Relaxed structures from a DFT study of interstitial H in amorphous In-W oxide (In:W = 5:1)

They can include metastable forms and reference structures, such as a clean host or a free molecule. Learned potentials proposed many of the starting structures, and made any amorphous part.

A periodic cell (HIn50O105W10, charge -1), relaxed in r2SCAN:
166
Lattice="13.1623 0 0 0 13.1623 0 0 0 13.1623" pbc="T T T"
O 6.092 3.721 0.11
O 8.785 9.22 0.088
O 0.889 10.092 0.084
O 1.725 7.263 0.157
O 0.463 12.907 0.327
In 9.593 7.375 0.542
O 3.333 12.08 0.518
O 11.187 5.944 0.626
O 8.659 11.853 0.609
In 4.512 2.555 0.875
In 7.227 10.075 1.038
O 3.345 4.433 1.116
W 12.303 9.777 1.105
O 6.289 0.708 1.221
O 2.159 1.914 1.341
O 8.145 5.877 1.252
W 5.349 6.738 1.321
O 6.553 8.019 1.422
In 1.252 3.894 1.579
O 11.233 0.457 1.691
In 1.93 11.296 1.892
In 4.907 12.477 1.911
O 3.896 7.446 1.983
O 10.763 10.198 2.01
O 12.953 8.461 2.112
O 5.611 10.561 2.224
O 12.48 3.56 2.254
In 1.784 7.645 2.268
O 7.559 3.201 2.368
O 5.663 5.333 2.434
O 13.12 11.154 2.406
In 9.615 12.096 2.447
In 11.7 5.699 2.619
O 0.802 5.872 2.618
W 8.218 4.812 2.674
O 10.19 7.391 2.706
O 4.648 2.247 2.924
O 2.333 9.514 2.986
O 8.259 10.309 3.123
O 3.174 12.615 3.138
In 12.036 1.836 3.17
O 9.918 4.455 3.159
In 6.937 1.396 3.259
In 2.291 1.395 3.385
In 4.077 4.213 3.446
O 8.788 0.425 3.634
O 2.058 3.521 3.609
In 9.963 9.14 3.73
O 5.918 12.79 3.908
O 0.375 0.703 4.062
O 7.569 5.554 4.146
In 6.459 10.709 4.129
O 3.207 5.994 4.315
O 10.601 11.602 4.268
In 12.688 11.441 4.461
O 12.147 5.26 4.615
In 1.079 5.181 4.674
O 10.978 2.071 4.924
In 2.709 9.793 4.98
O 6.779 2.41 5.074
O 12.384 9.353 5.188
O 1.5 11.582 5.209
In 4.274 12.841 5.238
O 4.558 10.761 5.267
In 10.072 0.223 5.408
O 2.886 1.177 5.443
In 10.675 4.1 5.36
O 1.028 7.268 5.351
O 4.178 8.208 5.4
O 4.563 4.277 5.576
O 9.478 8.81 5.729
In 6.823 4.398 5.778
W 4.185 6.492 5.852
O 7.071 9.859 6.012
O 8.883 4.305 6.237
In 1.015 0.17 6.276
O 5.913 6.291 6.297
O 12.07 12.679 6.271
O 1.459 4.071 6.386
W 0.018 8.291 6.447
O 1.71 9.344 6.748
In 3.221 2.95 6.771
O 5.783 12.615 6.807
O 8.713 0.52 6.945
In 6.861 1.466 6.875
O 11.93 7.087 6.901
W 8.598 9.531 7.108
O 3.212 6.437 7.321
In 5.426 10.484 7.259
O 4.75 1.632 7.429
O 11.326 4.074 7.446
O 9.764 10.831 7.555
O 1.415 1.671 7.707
In 0.058 3.286 7.743
O 3.59 12.06 7.726
O 6.985 3.506 7.799
O 12.517 9.683 7.85
In 11.84 11.637 8.143
In 9.12 3.856 8.237
O 8.476 8.229 8.268
O 0.799 12.188 8.331
In 2.263 10.498 8.409
O 7.311 10.715 8.408
O 0.64 7.749 8.452
O 4.192 9.448 8.531
W 4.827 0.072 8.586
O 3.682 4.008 8.61
In 11.655 5.874 8.718
In 8.509 12.547 8.742
O 6.623 0.571 8.908
O 0.446 4.935 9.022
O 10.525 12.978 8.99
In 5.721 4.593 9.052
In 2.354 5.71 9.115
O 9.572 5.673 9.149
O 6.003 6.588 9.275
O 3.545 0.918 9.534
O 12.679 2.316 9.587
O 11.237 7.814 9.585
W 12.718 8.771 9.617
In 1.116 0.659 9.667
O 5.137 11.889 9.941
O 9.719 2.933 9.988
In 7.973 7.028 10.079
In 4.798 8.121 10.109
O 1.356 9.876 10.18
O 12.025 10.421 10.181
In 10.958 1.318 10.285
In 3.587 2.728 10.642
O 7.555 4.698 10.569
O 3.037 7.068 10.584
H 9.508 9.817 10.638
In 6.879 10.633 10.566
O 5.489 3.414 10.707
O 6.72 8.65 10.76
O 2.472 4.488 10.911
O 8.278 12.123 10.875
O 11.881 5.168 10.98
O 12.628 0.04 11.068
In 0.317 3.706 11.076
O 0.208 7.833 11.127
O 1.636 2.019 11.191
In 9.847 4.802 11.229
O 2.171 12.361 11.173
O 7.289 1.638 11.58
In 0.299 11.341 11.556
O 9.186 6.715 11.737
O 3.967 9.461 11.653
In 2.089 8.663 11.805
In 4.056 11.503 11.771
W 7.144 3.396 11.879
In 9.812 10.732 12.096
O 10.318 0.481 12.174
O 4.099 1.476 12.357
O 6.117 11.352 12.543
O 8.762 3.691 12.647
In 2.886 5.64 12.556
In 12.697 6.488 12.562
In 7.404 13.093 12.671
In 2.18 0.707 12.786
O 12.377 2.13 12.802
O 4.932 6.386 12.769
O 0.77 4.772 12.874
O 11.588 8.65 13.034
O 11.642 11.375 12.954
W 11.908 0.465 13.098

A periodic cell (HIn50O105W10, charge -1), relaxed in HSE06:
166
Lattice="13.1623 0 0 0 13.1623 0 0 0 13.1623" pbc="T T T"
O 6.122 3.706 0.135
O 1.77 7.249 0.13
O 0.87 10.091 0.121
O 8.736 9.14 0.211
O 0.481 12.918 0.321
In 9.534 7.273 0.48
O 3.346 12.06 0.502
O 11.244 6.023 0.609
O 8.692 11.796 0.607
In 4.467 2.629 0.863
In 7.152 10.075 1.023
O 3.344 4.46 1.06
O 6.347 0.629 1.221
O 8.07 5.827 1.2
W 12.264 9.809 1.167
O 2.186 1.932 1.335
W 5.332 6.736 1.399
In 1.305 3.919 1.577
O 6.518 8.02 1.555
O 11.242 0.523 1.672
In 1.921 11.29 1.879
In 4.88 12.518 1.91
O 3.875 7.447 2.025
O 12.915 8.409 2.022
O 12.541 3.567 2.239
In 1.77 7.666 2.214
O 10.764 10.141 2.18
O 5.568 10.598 2.219
O 7.588 3.231 2.397
O 13.112 11.143 2.426
O 5.603 5.338 2.514
In 9.584 12.106 2.463
W 8.29 4.814 2.646
In 11.749 5.636 2.574
O 0.835 5.889 2.634
O 10.034 7.204 2.656
O 4.694 2.262 2.884
O 2.279 9.514 3.003
O 9.981 4.406 3.086
O 8.183 10.34 3.118
O 3.135 12.633 3.098
In 6.908 1.413 3.233
In 12.032 1.86 3.152
In 2.273 1.404 3.371
In 4.121 4.172 3.548
O 8.725 0.443 3.607
O 2.107 3.541 3.599
In 9.649 8.93 3.565
O 5.868 12.815 3.921
O 0.381 0.797 4.072
O 7.648 5.545 4.114
In 6.386 10.744 4.123
O 10.653 11.855 4.228
O 3.224 5.975 4.378
In 12.645 11.421 4.488
O 12.166 5.273 4.585
In 1.097 5.187 4.686
O 10.967 2.124 4.884
In 2.655 9.829 4.994
O 6.777 2.432 5.059
O 1.46 11.609 5.191
O 12.491 9.389 5.292
O 4.508 10.783 5.274
In 4.264 12.861 5.267
In 10.031 0.325 5.378
O 2.885 1.186 5.422
In 10.708 4.135 5.36
O 1.034 7.23 5.473
O 4.115 8.229 5.455
O 4.587 4.262 5.638
O 9.416 8.856 5.619
In 6.854 4.418 5.754
W 4.194 6.519 5.869
O 7.035 9.879 5.979
In 0.994 0.208 6.233
O 8.911 4.299 6.216
O 5.942 6.333 6.176
O 12.093 12.723 6.283
O 1.472 4.044 6.379
W 0.051 8.292 6.53
In 3.232 2.941 6.793
O 1.718 9.381 6.795
O 5.772 12.599 6.818
O 8.701 0.575 6.939
In 6.832 1.486 6.854
O 11.918 7.126 6.949
W 8.59 9.559 7.044
In 5.416 10.479 7.249
O 4.74 1.6 7.397
O 11.366 4.078 7.428
O 3.303 6.408 7.381
O 9.769 10.829 7.466
O 1.408 1.654 7.702
In 0.084 3.287 7.761
O 6.994 3.528 7.768
O 3.6 12.046 7.766
O 12.482 9.701 7.94
In 11.853 11.663 8.094
In 9.131 3.839 8.201
O 8.509 8.252 8.193
O 7.339 10.721 8.356
O 0.797 12.173 8.361
O 0.638 7.794 8.498
O 4.209 9.457 8.542
In 2.266 10.503 8.455
W 4.841 0.053 8.595
O 3.709 3.975 8.638
In 11.669 5.871 8.7
In 8.5 12.577 8.715
O 6.617 0.591 8.879
O 0.464 4.943 9.016
O 10.526 12.948 8.972
In 5.748 4.561 9.069
In 2.384 5.67 9.13
O 9.579 5.658 9.103
O 6.021 6.559 9.263
O 3.592 0.926 9.533
O 12.69 2.296 9.589
O 11.248 7.784 9.63
In 1.113 0.633 9.666
W 12.684 8.787 9.672
O 9.746 2.9 9.917
O 5.169 11.897 9.949
In 7.988 7.024 10.006
In 4.817 8.115 10.081
O 1.341 9.871 10.207
In 10.97 1.284 10.26
O 12.008 10.371 10.33
O 7.573 4.633 10.535
In 6.943 10.632 10.535
In 3.598 2.718 10.648
O 3.074 7.041 10.585
O 6.746 8.654 10.676
H 9.395 9.867 10.726
O 5.479 3.451 10.76
O 8.238 12.182 10.807
O 2.472 4.465 10.92
O 11.873 5.1 10.963
O 12.631 0.013 11.075
In 0.323 3.649 11.094
In 9.828 4.761 11.147
O 1.656 1.986 11.167
O 0.193 7.837 11.176
O 2.198 12.343 11.179
O 7.272 1.632 11.628
O 3.964 9.444 11.623
In 0.322 11.347 11.612
O 9.178 6.678 11.671
In 2.094 8.647 11.791
In 4.082 11.472 11.769
W 7.144 3.38 11.895
O 10.345 0.55 12.171
In 9.889 10.548 12.241
O 4.093 1.506 12.379
In 2.932 5.652 12.521
In 12.727 6.405 12.495
O 6.157 11.296 12.52
O 8.774 3.688 12.611
In 7.45 13.046 12.655
In 2.2 0.698 12.784
O 12.43 2.121 12.786
O 4.96 6.407 12.843
O 0.783 4.746 12.861
O 11.444 8.849 13.037
W 11.915 0.48 13.096
O 11.621 11.44 13.059

A periodic cell (HIn50O105W10, charge -1), relaxed in r2SCAN:
166
Lattice="13.1623 0 0 0 13.1623 0 0 0 13.1623" pbc="T T T"
W 11.95 0.341 0.057
O 6.166 3.551 0.112
O 11.54 8.613 0.085
In 9.431 7.42 0.333
O 3.221 11.975 0.545
O 0.509 12.868 0.516
O 11.107 5.989 0.571
O 8.601 11.929 0.704
In 4.477 2.529 0.847
In 7.226 10.158 0.935
O 3.412 4.437 1.002
O 7.764 5.848 1.031
O 0.819 9.471 1.102
O 6.192 0.74 1.212
W 5.589 6.719 1.179
O 6.666 8.137 1.241
O 2.215 1.953 1.296
In 1.349 3.98 1.504
W 12.174 9.494 1.541
O 4.075 7.439 1.733
O 11.245 0.492 1.764
In 4.798 12.484 1.889
In 1.963 7.779 2.05
O 5.54 10.58 2.106
In 1.784 11.277 2.095
O 12.573 3.623 2.161
O 10.547 10.203 2.217
O 7.637 3.403 2.515
O 5.678 5.414 2.47
In 11.818 5.707 2.487
O 0.928 6.021 2.509
O 9.434 7.19 2.462
W 8.258 5.055 2.613
In 9.521 12.113 2.587
O 12.169 8.118 2.657
O 12.949 11.071 2.662
O 4.663 2.319 2.917
O 9.978 4.625 3.047
O 2.428 9.49 3.133
O 8.081 10.341 3.08
O 3.1 12.668 3.147
In 6.86 1.508 3.214
In 12.09 1.94 3.152
In 2.347 1.509 3.363
In 4.146 4.314 3.429
O 2.129 3.649 3.539
In 9.519 8.882 3.532
O 8.696 0.563 3.608
O 5.865 12.818 3.845
O 0.453 0.915 4.089
O 7.636 5.702 4.141
In 6.279 10.698 4.051
O 3.264 6.111 4.318
O 10.489 11.853 4.411
O 12.219 5.337 4.498
In 1.149 5.277 4.622
In 12.505 11.405 4.652
O 10.985 2.227 4.853
O 6.731 2.439 5.075
In 2.612 9.793 5.121
O 1.404 11.598 5.235
In 4.291 12.897 5.231
In 10.71 4.263 5.28
O 4.48 10.812 5.259
In 9.994 0.468 5.381
O 2.94 1.251 5.42
O 12.376 9.404 5.395
O 0.973 7.244 5.501
O 4.195 8.295 5.541
O 4.592 4.327 5.566
O 9.443 8.851 5.592
In 6.873 4.438 5.726
W 4.234 6.552 5.867
O 7.031 9.87 5.938
In 1.031 0.266 6.193
O 8.924 4.288 6.176
O 5.976 6.344 6.233
O 1.479 4.093 6.335
O 12.078 12.864 6.285
W 13.102 8.242 6.574
In 3.261 2.985 6.743
O 5.809 12.634 6.782
In 6.864 1.494 6.876
O 11.759 7.068 6.884
O 1.616 9.341 6.877
O 8.791 0.728 7.05
W 8.584 9.576 6.993
In 5.414 10.498 7.211
O 3.277 6.416 7.344
O 11.372 4.073 7.387
O 9.72 10.911 7.426
O 4.785 1.643 7.454
O 1.47 1.684 7.696
In 0.085 3.256 7.7
O 3.604 12.079 7.708
O 7.052 3.505 7.761
O 12.302 9.715 8
In 11.837 11.734 8.036
In 9.215 3.719 8.151
O 8.524 8.268 8.155
O 0.77 12.211 8.312
In 2.246 10.564 8.425
O 7.307 10.718 8.352
O 0.39 7.693 8.498
O 4.176 9.46 8.463
W 4.849 0.066 8.582
O 3.735 3.956 8.604
In 11.676 5.859 8.694
In 8.53 12.528 8.716
O 6.662 0.524 8.922
O 0.486 4.865 9.024
In 5.775 4.486 9.066
In 2.407 5.602 9.077
O 9.556 5.573 9.068
O 10.536 12.902 9.09
O 6.032 6.498 9.177
O 3.562 0.897 9.527
O 12.698 2.252 9.572
O 11.047 7.748 9.634
In 1.134 0.633 9.673
W 12.463 8.791 9.696
In 8.001 6.969 9.9
In 4.841 8.078 9.948
O 5.138 11.875 9.929
O 9.778 2.845 9.961
O 1.15 9.858 10.006
In 11.023 1.243 10.389
O 3.08 7.034 10.464
O 11.699 10.274 10.546
In 6.823 10.592 10.526
O 7.562 4.614 10.575
O 6.769 8.596 10.592
In 3.61 2.659 10.682
O 5.548 3.261 10.698
O 2.548 4.445 10.91
O 11.864 5.137 10.91
O 8.45 11.828 10.854
In 0.342 3.684 11.032
In 9.834 4.746 11.146
O 0.112 7.844 11.128
O 2.18 12.358 11.119
O 12.699 13.107 11.118
O 1.641 1.994 11.222
O 4.005 9.444 11.439
O 7.448 1.529 11.527
O 9.16 6.68 11.603
In 2.095 8.634 11.561
In 0.287 11.235 11.588
In 4.001 11.463 11.774
W 7.205 3.291 11.867
O 10.363 0.192 12.224
In 9.94 11.008 12.199
O 4.115 1.363 12.358
In 3.027 5.672 12.474
In 12.654 6.447 12.504
H 1.458 10.204 12.481
O 6.102 11.367 12.48
O 8.819 3.639 12.622
O 5.131 6.281 12.656
In 7.326 13.093 12.732
In 2.172 0.636 12.797
O 12.302 2.003 12.754
O 0.749 4.779 12.804
O 8.777 9.384 12.904
O 1.859 7.259 13.144
O 11.775 11.321 13.146

A periodic cell (HIn50O105W10, charge -1), relaxed in HSE06:
166
Lattice="13.1623 0 0 0 13.1623 0 0 0 13.1623" pbc="T T T"
W 11.943 0.362 0.017
O 6.181 3.522 0.107
O 11.473 8.704 0.118
In 9.46 7.456 0.311
O 0.497 12.88 0.465
O 11.159 6.06 0.584
O 3.219 11.963 0.55
O 8.588 11.948 0.696
In 4.466 2.557 0.86
In 7.199 10.158 0.936
O 3.403 4.427 0.962
O 7.694 5.849 1.051
O 0.792 9.441 1.114
O 6.165 0.735 1.243
W 5.581 6.712 1.206
O 2.223 1.944 1.31
O 6.61 8.155 1.274
In 1.377 3.975 1.5
W 12.158 9.483 1.582
O 11.256 0.539 1.719
O 4.056 7.414 1.74
In 4.765 12.502 1.914
In 1.962 7.772 2.028
O 12.604 3.602 2.142
O 5.546 10.623 2.117
In 1.786 11.254 2.091
O 10.553 10.208 2.279
O 9.338 7.227 2.413
O 7.668 3.431 2.539
O 5.636 5.418 2.503
In 11.873 5.651 2.469
O 0.948 6.017 2.517
W 8.259 5.087 2.615
In 9.506 12.114 2.575
O 12.148 8.098 2.655
O 12.958 11.063 2.664
O 4.685 2.341 2.916
O 9.987 4.695 3.026
In 12.086 1.937 3.134
O 2.412 9.477 3.131
O 8.066 10.374 3.076
O 3.067 12.673 3.139
In 6.847 1.535 3.225
In 2.334 1.511 3.371
O 2.154 3.655 3.535
In 4.164 4.3 3.491
In 9.451 8.879 3.514
O 8.658 0.552 3.58
O 5.833 12.844 3.869
O 0.449 0.966 4.103
O 7.637 5.706 4.143
In 6.277 10.743 4.056
O 3.266 6.09 4.372
O 10.526 11.939 4.367
O 12.248 5.28 4.483
In 1.167 5.265 4.641
In 12.502 11.394 4.655
O 10.947 2.237 4.805
O 6.767 2.455 5.091
In 2.606 9.803 5.11
O 1.399 11.607 5.229
In 9.952 0.497 5.34
In 10.728 4.261 5.288
O 4.468 10.814 5.257
In 4.278 12.894 5.256
O 2.941 1.247 5.419
O 12.393 9.404 5.411
O 0.952 7.223 5.534
O 4.608 4.316 5.602
O 4.177 8.281 5.57
O 9.396 8.856 5.564
In 6.897 4.448 5.736
W 4.24 6.549 5.895
O 7.015 9.882 5.923
In 1.018 0.271 6.177
O 8.95 4.313 6.185
O 5.98 6.343 6.231
O 1.503 4.071 6.344
O 12.101 12.839 6.282
W 13.103 8.242 6.589
In 3.278 2.969 6.764
O 5.783 12.615 6.796
In 6.856 1.501 6.886
O 11.761 7.083 6.905
O 1.622 9.346 6.859
O 8.751 0.672 6.999
W 8.562 9.566 6.982
In 5.405 10.479 7.2
O 4.794 1.619 7.445
O 11.401 4.083 7.385
O 3.305 6.4 7.375
O 9.712 10.87 7.414
O 1.451 1.666 7.69
In 0.11 3.268 7.719
O 3.609 12.06 7.746
O 7.069 3.515 7.76
O 12.314 9.721 8.008
In 11.86 11.735 8.031
O 8.502 8.258 8.13
In 9.221 3.758 8.154
O 7.303 10.703 8.326
O 0.78 12.195 8.332
In 2.24 10.544 8.42
O 0.403 7.713 8.497
O 4.183 9.456 8.464
W 4.862 0.038 8.587
O 3.762 3.942 8.617
In 11.688 5.861 8.696
In 8.541 12.499 8.683
O 6.673 0.493 8.907
O 0.504 4.873 9.038
O 10.537 12.916 9.033
In 5.795 4.472 9.08
In 2.436 5.572 9.098
O 9.566 5.593 9.076
O 6.036 6.48 9.217
O 3.608 0.9 9.524
O 12.707 2.255 9.572
O 11.082 7.749 9.635
In 1.134 0.62 9.671
W 12.481 8.797 9.699
O 9.791 2.852 9.925
In 7.993 6.982 9.908
In 4.837 8.08 9.943
O 5.151 11.872 9.941
O 1.169 9.839 10.011
In 11.02 1.241 10.345
O 3.093 7.022 10.467
O 11.738 10.267 10.535
In 6.835 10.602 10.515
O 7.573 4.584 10.57
O 6.758 8.614 10.563
In 3.631 2.646 10.694
O 5.569 3.242 10.702
O 8.488 11.778 10.804
O 2.573 4.427 10.923
O 11.858 5.106 10.907
In 0.344 3.646 11.042
In 9.824 4.746 11.126
O 0.1 7.846 11.147
O 2.195 12.357 11.131
O 12.695 13.1 11.079
O 1.662 1.976 11.199
O 3.985 9.436 11.438
O 7.46 1.513 11.562
O 9.146 6.675 11.609
In 2.088 8.619 11.559
In 0.287 11.249 11.592
In 3.992 11.441 11.78
W 7.214 3.273 11.87
O 10.367 0.247 12.185
In 9.906 11.03 12.221
O 4.108 1.386 12.386
In 3.052 5.673 12.461
In 12.68 6.394 12.466
H 1.42 10.196 12.492
O 6.106 11.371 12.468
O 8.821 3.642 12.604
O 12.325 2.007 12.705
O 5.136 6.279 12.69
In 2.179 0.637 12.799
O 0.749 4.745 12.796
In 7.271 13.107 12.783
O 8.75 9.404 12.92
O 1.869 7.238 13.128
O 11.735 11.386 13.116

A periodic cell (HIn50O105W10, charge -1), relaxed in r2SCAN:
166
Lattice="13.1623 0 0 0 13.1623 0 0 0 13.1623" pbc="T T T"
O 6.081 3.746 0.136
O 1.718 7.214 0.13
O 8.745 9.055 0.151
O 0.54 12.941 0.35
O 3.432 12.049 0.44
O 11.192 5.935 0.631
In 9.579 7.296 0.759
In 4.522 2.501 0.927
O 8.386 11.92 0.862
W 12.16 9.893 0.996
O 3.357 4.403 1.13
In 7.313 10.054 1.159
O 6.104 0.722 1.274
O 2.248 1.88 1.325
O 8.113 5.833 1.258
W 5.294 6.74 1.403
O 11.202 0.405 1.637
In 1.283 3.853 1.572
O 6.497 8.014 1.555
In 1.871 11.244 1.68
O 12.917 8.443 1.795
O 3.815 7.425 2.035
O 10.666 10.128 1.982
In 4.805 12.446 2.051
O 12.491 3.529 2.204
In 1.689 7.677 2.232
O 7.553 3.13 2.32
O 5.66 10.593 2.294
O 13.057 11.074 2.312
O 5.626 5.326 2.498
In 9.551 12.096 2.501
In 11.733 5.641 2.622
O 0.791 5.855 2.615
W 8.226 4.729 2.653
O 10.261 7.348 2.829
O 2.253 9.544 2.937
O 4.676 2.24 2.994
O 2.985 12.509 3.048
In 11.948 1.829 3.102
O 9.931 4.379 3.112
In 6.867 1.396 3.31
O 8.289 10.25 3.279
In 2.189 1.288 3.359
In 4.057 4.168 3.489
O 2.029 3.453 3.608
O 8.722 0.404 3.722
In 10.105 9.139 3.843
O 0.235 0.598 3.955
O 5.819 12.838 4.04
O 7.618 5.501 4.116
In 6.468 10.755 4.218
O 10.634 11.619 4.246
O 3.165 5.943 4.332
In 12.712 11.55 4.358
O 12.152 5.189 4.619
In 1.076 5.135 4.665
O 10.954 2.085 4.894
In 2.731 9.901 4.897
O 6.909 2.503 5.069
O 12.276 9.334 5.077
O 1.431 11.581 5.244
O 0.95 7.247 5.28
O 4.083 8.227 5.336
In 10.081 0.242 5.421
O 2.733 1.122 5.398
In 10.649 4.097 5.379
O 4.579 10.813 5.358
In 4.319 12.939 5.547
O 4.575 4.285 5.614
In 6.831 4.474 5.791
W 4.157 6.522 5.816
O 9.486 8.715 5.792
O 7.087 9.83 6.113
O 5.914 6.381 6.163
In 0.978 0.147 6.334
O 8.895 4.426 6.292
W 13.134 8.311 6.347
O 12.031 12.715 6.307
O 1.474 4.061 6.399
O 1.661 9.342 6.642
In 3.222 2.906 6.744
In 6.869 1.558 6.866
O 11.901 7.116 6.881
O 8.721 0.62 6.953
O 5.975 12.484 7.015
O 4.743 1.461 7.062
W 8.626 9.479 7.147
O 3.241 6.435 7.323
In 5.481 10.442 7.376
O 11.334 4.07 7.463
O 9.767 10.835 7.498
O 3.576 12.137 7.643
O 1.414 1.668 7.734
In 0.071 3.29 7.758
O 6.992 3.544 7.8
O 12.523 9.679 7.805
In 11.804 11.624 8.16
In 9.145 3.862 8.26
O 8.519 8.197 8.333
In 2.256 10.53 8.288
O 0.777 12.179 8.33
O 0.653 7.711 8.361
O 4.133 9.446 8.515
W 4.903 0.038 8.644
O 3.693 3.944 8.604
O 7.398 10.663 8.593
In 8.43 12.559 8.627
In 11.676 5.892 8.715
O 6.593 0.763 8.944
In 5.693 4.584 9.035
O 0.46 4.938 9.03
O 10.459 12.94 9.023
In 2.384 5.681 9.105
O 5.935 6.578 9.145
O 9.6 5.681 9.175
O 3.641 1.052 9.418
W 12.833 8.745 9.548
O 12.682 2.321 9.605
O 11.28 7.843 9.634
In 1.147 0.655 9.67
O 5.105 11.898 9.876
O 9.71 2.948 10.021
In 7.88 6.909 10.042
In 4.78 8.13 10.084
O 1.378 9.836 10.074
O 12.02 10.36 10.164
In 10.963 1.321 10.261
O 7.56 4.797 10.611
O 3.047 7.047 10.562
In 3.623 2.745 10.666
O 5.563 3.403 10.699
O 6.687 8.497 10.783
In 7.536 10.346 10.805
O 8.279 12.41 10.824
O 2.5 4.482 10.918
O 11.908 5.194 10.994
O 12.676 13.158 11.032
In 0.324 3.692 11.097
O 0.26 7.795 11.077
O 2.257 12.342 11.1
O 1.671 2.006 11.185
In 9.88 4.879 11.249
H 9.196 12.491 11.171
In 9.951 9.108 11.415
In 0.368 11.309 11.471
O 9.323 6.923 11.685
O 3.975 9.4 11.651
In 4.176 11.41 11.743
O 7.331 1.671 11.763
In 2.097 8.645 11.806
W 7.139 3.437 11.924
O 10.354 0.392 12.111
O 4.158 1.504 12.33
O 6.252 11.239 12.381
In 2.909 5.618 12.575
In 12.738 6.515 12.599
In 2.27 0.663 12.747
O 8.767 3.819 12.653
O 12.369 2.062 12.761
O 4.929 6.392 12.835
O 11.503 8.676 12.837
In 7.247 13.079 12.796
O 0.771 4.742 12.882
O 11.813 11.361 12.983
W 11.935 0.385 13.062
O 0.99 10.081 13.121

A periodic cell (HIn50O105W10, charge -1), relaxed in HSE06:
166
Lattice="13.1623 0 0 0 13.1623 0 0 0 13.1623" pbc="T T T"
O 6.104 3.735 0.127
O 1.73 7.213 0.108
O 8.737 8.993 0.224
O 0.515 12.999 0.323
O 3.432 12.031 0.442
O 11.251 5.973 0.637
In 9.613 7.258 0.78
In 4.514 2.534 0.936
O 8.377 11.881 0.874
W 12.158 9.92 0.996
O 3.362 4.417 1.103
O 6.108 0.697 1.287
O 2.265 1.9 1.337
O 8.146 5.814 1.283
In 7.374 10.009 1.268
W 5.276 6.735 1.446
O 11.158 0.459 1.584
In 1.318 3.881 1.576
O 6.477 7.993 1.629
In 1.897 11.223 1.685
O 12.938 8.487 1.772
O 10.707 10.15 2.041
In 4.809 12.438 2.047
O 3.799 7.416 2.062
O 12.52 3.573 2.164
In 1.684 7.695 2.197
O 7.604 3.115 2.322
O 5.705 10.61 2.312
O 13.091 11.104 2.292
O 5.598 5.322 2.526
In 9.539 12.109 2.512
In 11.775 5.646 2.624
O 0.816 5.883 2.638
W 8.273 4.703 2.659
O 10.3 7.329 2.837
O 2.27 9.538 2.941
In 11.886 1.894 3.02
O 4.723 2.276 2.98
O 2.989 12.539 3.02
O 9.973 4.375 3.101
In 6.852 1.404 3.311
O 8.326 10.258 3.329
In 2.152 1.295 3.359
In 4.076 4.155 3.548
O 2.054 3.471 3.607
O 8.687 0.407 3.708
O 0.188 0.661 3.787
In 10.164 9.096 3.868
O 5.804 12.84 4.048
O 7.642 5.457 4.111
In 6.478 10.785 4.238
O 10.682 11.762 4.232
In 12.74 11.772 4.263
O 3.181 5.934 4.384
O 12.183 5.163 4.611
In 1.098 5.144 4.688
O 10.931 2.114 4.829
In 2.692 9.896 4.908
O 6.899 2.502 5.077
O 12.19 9.243 5.085
O 1.412 11.616 5.197
O 0.933 7.238 5.348
O 4.544 10.804 5.334
In 10.069 0.302 5.4
O 2.697 1.104 5.397
In 10.689 4.103 5.403
O 4.052 8.217 5.412
In 4.288 12.925 5.522
O 4.585 4.269 5.649
In 6.851 4.468 5.795
O 9.435 8.723 5.786
W 4.164 6.516 5.852
O 5.922 6.372 6.144
O 7.062 9.83 6.11
O 8.921 4.389 6.287
O 12.087 12.789 6.311
O 1.483 4.022 6.399
W 13.082 8.305 6.362
In 1.058 0.072 6.46
O 1.601 9.386 6.63
In 3.232 2.895 6.763
O 8.682 0.584 6.915
In 6.851 1.558 6.866
O 11.885 7.094 6.91
O 4.731 1.433 7.033
O 5.91 12.442 6.997
W 8.598 9.48 7.148
In 5.45 10.414 7.342
O 3.272 6.398 7.363
O 11.373 4.062 7.469
O 9.748 10.82 7.486
O 3.504 12.147 7.622
O 1.435 1.657 7.785
In 0.102 3.283 7.785
O 7.005 3.544 7.794
O 12.466 9.681 7.803
In 11.797 11.636 8.109
In 9.154 3.87 8.254
O 8.492 8.197 8.321
In 2.248 10.49 8.299
O 0.623 7.759 8.376
O 0.771 12.158 8.372
O 4.125 9.428 8.496
W 4.881 0.005 8.613
O 3.726 3.918 8.619
O 7.389 10.665 8.57
In 8.437 12.547 8.605
In 11.696 5.878 8.726
O 6.573 0.714 8.903
O 0.49 4.934 9.047
O 10.462 12.954 8.969
In 5.719 4.555 9.055
In 2.424 5.633 9.134
O 9.61 5.674 9.17
O 5.925 6.546 9.178
O 3.679 1.048 9.416
O 12.686 2.319 9.618
O 11.279 7.825 9.63
W 12.788 8.763 9.555
In 1.141 0.648 9.704
O 5.049 11.864 9.823
O 9.716 2.938 9.987
In 7.867 6.908 10.05
In 4.768 8.124 10.076
O 1.359 9.839 10.077
In 10.959 1.313 10.23
O 12.015 10.372 10.156
O 7.562 4.782 10.609
O 3.046 7.036 10.566
In 3.65 2.719 10.68
O 5.603 3.349 10.696
O 6.673 8.511 10.741
In 7.494 10.369 10.777
O 8.285 12.408 10.786
O 2.555 4.46 10.938
O 11.906 5.165 10.989
O 12.672 13.151 11.018
In 0.328 3.663 11.113
O 0.221 7.828 11.098
O 2.251 12.354 11.122
H 9.195 12.488 11.138
O 1.687 2.002 11.191
In 9.873 4.879 11.217
In 9.869 9.119 11.487
In 0.361 11.313 11.468
O 3.94 9.408 11.612
O 9.312 6.917 11.681
In 4.156 11.41 11.73
O 7.366 1.656 11.814
In 2.074 8.645 11.788
W 7.156 3.415 11.926
O 10.361 0.378 12.062
O 6.22 11.29 12.307
O 4.151 1.518 12.362
O 8.78 3.825 12.627
In 2.932 5.629 12.566
In 12.763 6.478 12.559
O 12.329 2.076 12.708
In 2.274 0.67 12.77
In 7.242 13.053 12.815
O 0.792 4.736 12.865
O 4.938 6.406 12.879
O 11.459 8.744 12.862
W 11.923 0.405 13.031
O 11.816 11.392 13.004
O 0.982 10.1 13.112
